Relaxed structures: Ca3Mg2Cu2As4

In Ca3Mg2Cu2As4, one Cu atom in 6 was replaced by Ag or Cd. All runs used one cell of 33 atoms, in which the atoms and the lattice relaxed.

Ca3Mg2Cu2As4 (P-3m1), relaxed in r2SCAN+D4:
{"group": "P-3m1", "cell": {"a": 4.222, "c": 14.984}, "sites": [["As", "2d", "1/3", "2/3", 0.3801], ["As", "2d", "1/3", "2/3", 0.87], ["Ca", "1a", 0, 0, 0], ["Ca", "2c", 0, 0, 0.2602], ["Cu", "2d", "1/3", "2/3", 0.1309], ["Mg", "2d", "1/3", "2/3", 0.5631]]}

Ag substituting for Cu in Ca3Mg2Cu2As4 (P-3m1), 1 in 6, relaxed in r2SCAN:
{"group": "P31m", "cell": {"a": 7.385, "c": 15.055}, "sites": [["Ag", "1a", 0, 0, 0.1311], ["As", "1a", 0, 0, 0.3803], ["As", "1a", 0, 0, 0.8702], ["As", "2b", "1/3", "2/3", 0.3817], ["As", "2b", "1/3", "2/3", 0.8685], ["As", "3c", 0, 0.6507, 0.13], ["As", "3c", 0, 0.667, 0.6196], ["Ca", "3c", 0, 0.3335, 0.7394], ["Ca", "3c", 0, 0.3352, 0.9989], ["Ca", "3c", 0, 0.3355, 0.2614], ["Cu", "2b", "1/3", "2/3", 0.1311], ["Cu", "3c", 0, 0.6668, 0.8683], ["Mg", "1a", 0, 0, 0.5635], ["Mg", "2b", "1/3", "2/3", 0.5637], ["Mg", "3c", 0, 0.667, 0.4372]]}

Ag substituting for Cu in Ca3Mg2Cu2As4 (P-3m1), 1 in 6, relaxed in PBEsol:
{"group": "P31m", "cell": {"a": 7.343, "c": 14.862}, "sites": [["Ag", "1a", 0, 0, 0.8687], ["As", "1a", 0, 0, 0.1292], ["As", "1a", 0, 0, 0.6222], ["As", "2b", "1/3", "2/3", 0.131], ["As", "2b", "1/3", "2/3", 0.6208], ["As", "3c", 0, 0.333, 0.3777], ["As", "3c", 0, 0.3486, 0.8707], ["Ca", "3c", 0, 0.6644, 0.7394], ["Ca", "3c", 0, 0.665, 0.0012], ["Ca", "3c", 0, 0.6665, 0.2597], ["Cu", "2b", "1/3", "2/3", 0.8688], ["Cu", "3c", 0, 0.3332, 0.1318], ["Mg", "1a", 0, 0, 0.4362], ["Mg", "2b", "1/3", "2/3", 0.4359], ["Mg", "3c", 0, 0.333, 0.563]]}

Ag substituting for Cu in Ca3Mg2Cu2As4 (P-3m1), 1 in 6, relaxed in r2SCAN+D4:
{"group": "P31m", "cell": {"a": 7.364, "c": 14.967}, "sites": [["Ag", "1a", 0, 0, 0.8691], ["As", "1a", 0, 0, 0.1295], ["As", "1a", 0, 0, 0.62], ["As", "2b", "1/3", "2/3", 0.1313], ["As", "2b", "1/3", "2/3", 0.6187], ["As", "3c", 0, 0.333, 0.38], ["As", "3c", 0, 0.3492, 0.8702], ["Ca", "3c", 0, 0.6645, 0.7388], ["Ca", "3c", 0, 0.6649, 0.0011], ["Ca", "3c", 0, 0.6665, 0.2604], ["Cu", "2b", "1/3", "2/3", 0.869], ["Cu", "3c", 0, 0.3332, 0.1315], ["Mg", "1a", 0, 0, 0.4364], ["Mg", "2b", "1/3", "2/3", 0.4362], ["Mg", "3c", 0, 0.3331, 0.5629]]}

Cd substituting for Cu in Ca3Mg2Cu2As4 (P-3m1), 1 in 6, relaxed in r2SCAN:
{"group": "P31m", "cell": {"a": 7.385, "c": 15.183}, "sites": [["As", "1a", 0, 0, 0.1295], ["As", "1a", 0, 0, 0.6186], ["As", "2b", "1/3", "2/3", 0.1337], ["As", "2b", "1/3", "2/3", 0.6159], ["As", "3c", 0, 0.3328, 0.3803], ["As", "3c", 0, 0.3525, 0.8677], ["Ca", "3c", 0, 0.6578, 0.006], ["Ca", "3c", 0, 0.6625, 0.7338], ["Ca", "3c", 0, 0.6667, 0.2619], ["Cd", "1a", 0, 0, 0.8769], ["Cu", "2b", "1/3", "2/3", 0.8682], ["Cu", "3c", 0, 0.3322, 0.1332], ["Mg", "1a", 0, 0, 0.4361], ["Mg", "2b", "1/3", "2/3", 0.4356], ["Mg", "3c", 0, 0.3326, 0.5611]]}

Cd substituting for Cu in Ca3Mg2Cu2As4 (P-3m1), 1 in 6, relaxed in PBEsol:
{"group": "P31m", "cell": {"a": 7.36, "c": 14.918}, "sites": [["As", "1a", 0, 0, 0.1269], ["As", "1a", 0, 0, 0.6225], ["As", "2b", "1/3", "2/3", 0.1325], ["As", "2b", "1/3", "2/3", 0.6184], ["As", "3c", 0, 0.3325, 0.3777], ["As", "3c", 0, 0.3526, 0.8698], ["Ca", "3c", 0, 0.6583, 0.0061], ["Ca", "3c", 0, 0.6601, 0.7347], ["Ca", "3c", 0, 0.6663, 0.2611], ["Cd", "1a", 0, 0, 0.8718], ["Cu", "2b", "1/3", "2/3", 0.8688], ["Cu", "3c", 0, 0.3322, 0.1342], ["Mg", "1a", 0, 0, 0.4352], ["Mg", "2b", "1/3", "2/3", 0.4346], ["Mg", "3c", 0, 0.332, 0.5614]]}

Cd substituting for Cu in Ca3Mg2Cu2As4 (P-3m1), 1 in 6, relaxed in r2SCAN+D4:
{"group": "P31m", "cell": {"a": 7.371, "c": 15.052}, "sites": [["As", "1a", 0, 0, 0.1284], ["As", "1a", 0, 0, 0.6191], ["As", "2b", "1/3", "2/3", 0.1333], ["As", "2b", "1/3", "2/3", 0.6167], ["As", "3c", 0, 0.3328, 0.3798], ["As", "3c", 0, 0.3526, 0.8675], ["Ca", "3c", 0, 0.6569, 0.0057], ["Ca", "3c", 0, 0.6634, 0.7343], ["Ca", "3c", 0, 0.6668, 0.2615], ["Cd", "1a", 0, 0, 0.8807], ["Cu", "2b", "1/3", "2/3", 0.8684], ["Cu", "3c", 0, 0.3323, 0.1327], ["Mg", "1a", 0, 0, 0.4357], ["Mg", "2b", "1/3", "2/3", 0.4354], ["Mg", "3c", 0, 0.3328, 0.5614]]}
